Relaxed structures: In0.125Al0.3125Ga0.5625As/Ge on Ge(110)

Each layer is strained to the substrate's lattice, and an alloy is one quasirandom cell.

Bulk In0.125Al0.3125Ga0.5625As, strained in its (110) plane (5 Al, 16 As, 9 Ga and 2 In atoms), relaxed in r2SCAN+rVV10:
32
Lattice="7.9903 0 0 0 11.3 0 0 0 8.1287" pbc="T T T"
As 5.994 9.966 0.918
Al 0.02 0.029 1.003
Ga 3.977 0.025 0.999
As 2.082 4.12 1.01
As 5.9 4.142 1.017
In 0.01 5.644 0.995
Ga 3.976 5.626 0.995
As 1.999 9.88 1.018
As 3.908 6.969 3.043
As -0.001 1.405 3.05
As 3.996 1.384 3.059
Al 2.013 2.8 3.07
Al 5.978 2.808 3.067
As 0.095 7.057 3.146
Ga 2.024 8.5 3.062
In 5.972 8.512 3.056
Ga 0.022 0.031 5.099
Ga 3.979 0.031 5.095
As 1.994 4.207 5.095
As 5.994 4.231 5.081
Al 0.014 5.64 5.102
Ga 3.978 5.631 5.096
As 2.015 9.902 5.08
As 5.983 9.984 5.17
As 7.986 7.145 7.017
As 0.011 1.429 7.116
As 3.985 1.408 7.1
Ga 2.012 2.807 7.096
Al 5.978 2.816 7.094
As 3.993 7.055 7.11
Ga 2.015 8.506 7.101
Ga 5.969 8.51 7.096

A superlattice of the two layers (10 Al, 32 As, 18 Ga, 64 Ge and 4 In atoms), relaxed in r2SCAN:
128
Lattice="7.9903 0 0 0 11.3 0 0 0 32.238" pbc="T T T"
As 5.987 9.924 0.935
Ga 3.969 0.01 0.99
As 2.082 4.064 1.039
In 0.013 5.615 0.981
Ga 3.975 5.591 0.994
Al 0.023 11.285 1.035
As 5.904 4.096 1.067
As 2.004 9.832 1.073
As 3.998 1.292 3.096
As 7.989 1.318 3.097
Al 2.015 2.703 3.086
Al 5.976 2.711 3.092
As 3.91 6.873 3.081
Ga 2.027 8.4 3.094
In 5.974 8.414 3.056
As 0.098 6.962 3.182
As 1.996 4.122 5.102
As 5.996 4.146 5.093
Ga 3.981 5.544 5.127
Al 0.015 5.55 5.135
As 2.016 9.817 5.1
Ga 0.021 11.241 5.133
Ga 3.983 11.243 5.127
As 5.985 9.891 5.176
As 0.012 1.346 7.137
As 3.989 1.325 7.125
Ga 2.014 2.723 7.104
Al 5.982 2.731 7.102
As 3.994 6.968 7.133
As 7.989 7.049 7.055
Ga 2.016 8.416 7.111
Ga 5.973 8.418 7.106
As 2.084 4.036 9.145
As 5.902 4.057 9.146
Ga 3.978 5.54 9.14
As 1.999 9.796 9.146
As 5.999 9.876 9.054
Al 0.021 11.241 9.142
Ga 3.981 11.233 9.145
In 0.011 5.563 9.174
As 0.001 1.317 11.181
As 4 1.286 11.206
Al 2.017 2.702 11.189
Al 5.978 2.712 11.179
As 3.91 6.892 11.179
Ga 2.027 8.423 11.187
In 5.972 8.437 11.203
As 0.097 6.984 11.329
As 1.996 4.105 13.202
As 5.996 4.146 13.167
Ga 3.975 5.534 13.214
As 2.012 9.808 13.203
Ga 0.027 11.239 13.225
Al 0.021 5.535 13.264
As 5.993 9.895 13.334
Ga 3.98 11.242 13.254
As 0.014 1.384 15.214
As 3.985 1.394 15.23
Al 5.995 2.798 15.214
As 0.001 7.011 15.226
As 3.996 7.016 15.189
Ga 1.998 8.45 15.247
Ga 1.998 2.818 15.282
Ga 5.995 8.447 15.294
Ge 1.997 4.287 17.217
Ge 5.995 4.268 17.19
Ge 1.999 9.916 17.197
Ge 5.991 9.913 17.229
Ge 0 0.024 17.261
Ge 3.996 0.027 17.269
Ge 4.003 5.685 17.261
Ge 7.984 5.686 17.286
Ge 3.996 1.507 19.226
Ge 7.988 1.506 19.222
Ge 1.997 2.919 19.238
Ge 5.991 2.925 19.232
Ge 3.995 7.159 19.224
Ge 7.99 7.162 19.235
Ge 1.998 8.572 19.239
Ge 5.991 8.572 19.26
Ge 3.993 0.089 21.225
Ge 7.989 0.089 21.225
Ge 1.996 4.321 21.242
Ge 5.992 4.321 21.24
Ge 3.993 5.735 21.223
Ge 7.989 5.736 21.224
Ge 1.997 9.976 21.241
Ge 5.99 9.978 21.251
Ge 3.992 1.501 23.225
Ge 7.989 1.501 23.228
Ge 1.996 2.913 23.241
Ge 5.99 2.913 23.243
Ge 3.993 7.15 23.226
Ge 7.988 7.153 23.218
Ge 1.996 8.566 23.242
Ge 5.99 8.565 23.241
Ge 3.992 0.093 25.226
Ge 7.989 0.091 25.231
Ge 1.994 4.326 25.239
Ge 5.991 4.326 25.244
Ge 3.992 5.738 25.229
Ge 7.988 5.738 25.209
Ge 1.996 9.976 25.246
Ge 5.989 9.979 25.235
Ge 3.991 1.515 27.218
Ge 7.988 1.5 27.235
Ge 1.991 2.922 27.246
Ge 3.994 7.148 27.231
Ge 7.986 7.143 27.201
Ge 1.993 8.557 27.247
Ge 5.992 8.558 27.223
Ge 5.993 2.92 27.253
Ge 3.994 0.094 29.199
Ge 7.985 0.096 29.24
Ge 1.996 4.346 29.246
Ge 3.996 5.752 29.242
Ge 7.984 5.754 29.205
Ge 2.002 9.991 29.238
Ge 5.982 9.988 29.203
Ge 5.989 4.331 29.265
Ge 3.982 1.421 31.238
Ge 2.005 2.832 31.172
Ge 5.982 2.822 31.211
Ge 7.987 7.176 31.179
Ge 2.016 8.534 31.212
Ge 5.968 8.534 31.162
Ge 0.01 1.437 31.284
Ge 3.992 7.089 31.292
